Relaxed surfaces of Ag3Sb4Te8 (R-3m)

Miller indices refer to the conventional cell with roughly a = 8.5 Å, c = 20.9 Å. A slab's termination, or an adsorbate's site, needn't be the most stable one. Unless it was free, the lattice is the bulk crystal's, which may come from another functional.

A (10-11) slab (12 Ag, 16 Sb and 32 Te atoms), relaxed in r2SCAN+rVV10 with the first 22 atoms held:
60
Lattice="8.4656 0 0 -0.1719 14.7608 0 0 0 28.3402" pbc="T T F"
Te 0.029 0.017 12.458
Te 4.126 0.017 12.457
Te 2.036 3.589 12.457
Te 6.258 3.662 12.509
Te 4.176 7.397 12.458
Te 8.273 7.397 12.457
Te 1.939 11.042 12.509
Te 6.182 10.969 12.457
Ag 8.38 2.427 14.17
Sb 1.987 6.117 14.17
Ag 6.22 6.117 14.17
Ag 4.061 9.807 14.17
Ag 1.901 13.497 14.17
Sb 6.134 13.497 14.17
Te 2.036 1.191 15.831
Te 6.182 8.572 15.831
Te 6.258 1.264 15.883
Te 4.168 4.836 15.883
Te 8.265 4.836 15.883
Te 1.939 8.645 15.883
Te 3.946 12.217 15.883
Te 8.315 12.217 15.883
Sb 6.398 3.639 7.425
Te 0.956 10.332 8.232
Ag 8.168 7.959 8.542
Te 4.205 2.442 8.8
Te 6.168 6.136 8.754
Te -0.004 2.4 8.866
Te 2.034 6.144 8.883
Ag 6.855 10.559 8.854
Te 6.185 13.516 8.869
Te 4.322 9.727 8.961
Te 2.021 13.853 9.039
Sb 0.001 12.455 10.526
Sb 6.29 1.17 10.636
Sb 2.078 8.648 10.607
Ag 2.122 1.283 10.746
Sb 4.065 4.895 10.71
Sb 8.393 4.919 10.738
Ag 6.237 8.52 10.738
Sb 4.063 12.272 10.707
Sb 4.264 7.237 17.471
Ag 6.194 3.524 17.621
Sb 8.192 14.652 17.586
Sb 1.839 3.594 17.698
Sb 4.021 14.575 17.676
Sb 8.334 7.469 17.771
Ag 1.868 10.934 17.755
Sb 6.139 11.001 17.933
Te 6.209 5.834 19.245
Te 8.246 2.351 19.471
Te 8.256 9.804 19.464
Te 1.833 13.457 19.501
Te 6.12 13.482 19.455
Te 4.145 2.331 19.647
Te 3.908 10.297 19.643
Ag 3.017 7.823 19.943
Te 1.226 5.842 19.992
Ag 3.782 5.048 20.183
Sb 1.912 1.12 20.906

A (10-11) slab (6 Ag, 8 Sb and 16 Te atoms), relaxed in r2SCAN+rVV10 with the first 15 atoms held:
30
Lattice="8.4656 0 0 -4.1468 7.3804 0 0 0 26.6795" pbc="T T F"
Sb 2.159 1.213 10.685
Ag 6.392 1.213 10.685
Sb 0.086 4.904 10.685
Sb 4.319 4.904 10.685
Te 4.34 0.017 12.457
Te 8.437 0.017 12.458
Te 6.43 3.589 12.457
Te 2.208 3.662 12.509
Ag 0.086 2.427 14.17
Sb -1.987 6.117 14.17
Ag 2.245 6.117 14.17
Te 6.43 1.191 15.831
Te 2.208 1.264 15.883
Te 0.201 4.836 15.883
Te 4.298 4.836 15.883
Sb 2.101 3.724 7.318
Ag -1.894 4.238 8.144
Ag -0.304 6.955 8.144
Te -2.906 6.654 8.261
Te 4.282 2.448 8.634
Te -0.021 2.442 8.735
Te 2.18 6.203 8.735
Sb -4.094 7.349 17.65
Sb -1.978 3.604 17.849
Sb 0.208 7.339 17.849
Ag 2.283 3.618 17.915
Te 0.172 2.402 19.341
Te 2.309 6.054 19.341
Te 4.378 2.392 19.428
Te -1.963 6.102 19.469

A (01-12) slab (6 Ag, 8 Sb and 16 Te atoms), relaxed in r2SCAN+rVV10 with the first 15 atoms held:
30
Lattice="8.4656 0 0 0 8.5512 0 0 0 23.5204" pbc="T T F"
Te 0.201 4.276 10.201
Te 4.298 4.276 10.201
Te 0.193 0 10.304
Te 4.29 0 10.305
Ag 2.245 2.138 10.253
Sb 6.478 2.138 10.253
Ag 2.245 6.413 10.253
Sb 6.478 6.413 10.253
Te 2.283 2.069 13.216
Te 2.283 6.482 13.216
Ag 4.405 0 13.261
Te 6.526 2.069 13.306
Sb 0.172 4.276 13.261
Sb 4.405 4.276 13.261
Te 6.526 6.482 13.306
Te 2.205 2.18 7.339
Te 6.484 2.234 7.254
Ag 0.098 4.276 7.301
Te 6.484 6.317 7.254
Te 2.205 6.372 7.339
Sb 0.159 0 7.419
Sb 4.296 0 7.375
Sb 2.252 2.052 16.131
Sb 2.252 6.499 16.131
Te 4.479 0 16.222
Ag 6.538 2.136 16.17
Ag 6.538 6.415 16.17
Te 0.063 4.276 16.318
Te 4.501 4.276 16.361
Te 0.098 0 16.549

A (02-21) slab (9 Ag, 12 Sb and 24 Te atoms), relaxed in r2SCAN+rVV10 with the first 19 atoms held:
45
Lattice="8.5512 0 0 -4.2756 13.9737 0 0 0 25.4503" pbc="T T F"
Te -2.206 12.049 10.845
Te 2.206 12.049 10.845
Te 0 4.989 10.872
Te 4.276 5.041 10.961
Ag 2.138 3.166 11.798
Ag 6.413 3.166 11.798
Sb 0 10.153 11.798
Ag 4.276 10.153 11.798
Te 0 1.292 12.636
Te 4.276 1.343 12.725
Te -2.206 8.258 12.752
Te 2.206 8.258 12.752
Sb 0 6.333 13.621
Sb -2.138 13.32 13.621
Sb 2.138 13.32 13.621
Te 2.206 4.408 14.489
Te 6.345 4.408 14.489
Te 4.276 11.322 14.516
Te 0 11.374 14.606
Te -1.429 5.716 7.104
Te 1.429 5.716 7.104
Te 4.276 8.122 7.807
Ag 0 3.584 8.256
Sb 4.276 3.806 8.389
Te 0 9.064 8.946
Te 2.212 1.961 9.041
Te 6.34 1.961 9.041
Ag -2.845 9.898 9.275
Ag 2.845 9.898 9.275
Sb -2.034 6.945 9.767
Sb 2.034 6.945 9.767
Sb 4.276 0.042 10.025
Ag -2.218 9.273 15.412
Ag 2.218 9.273 15.412
Ag 4.276 2.485 15.482
Sb 0 2.554 15.474
Te 0 7.754 16.322
Te 2.15 0.526 16.412
Te 6.401 0.526 16.412
Te 4.276 7.967 16.844
Sb 4.276 12.735 17.001
Sb 2.225 5.649 17.137
Sb 6.326 5.649 17.137
Te 4.276 3.745 18.011
Te 0 3.871 18.139
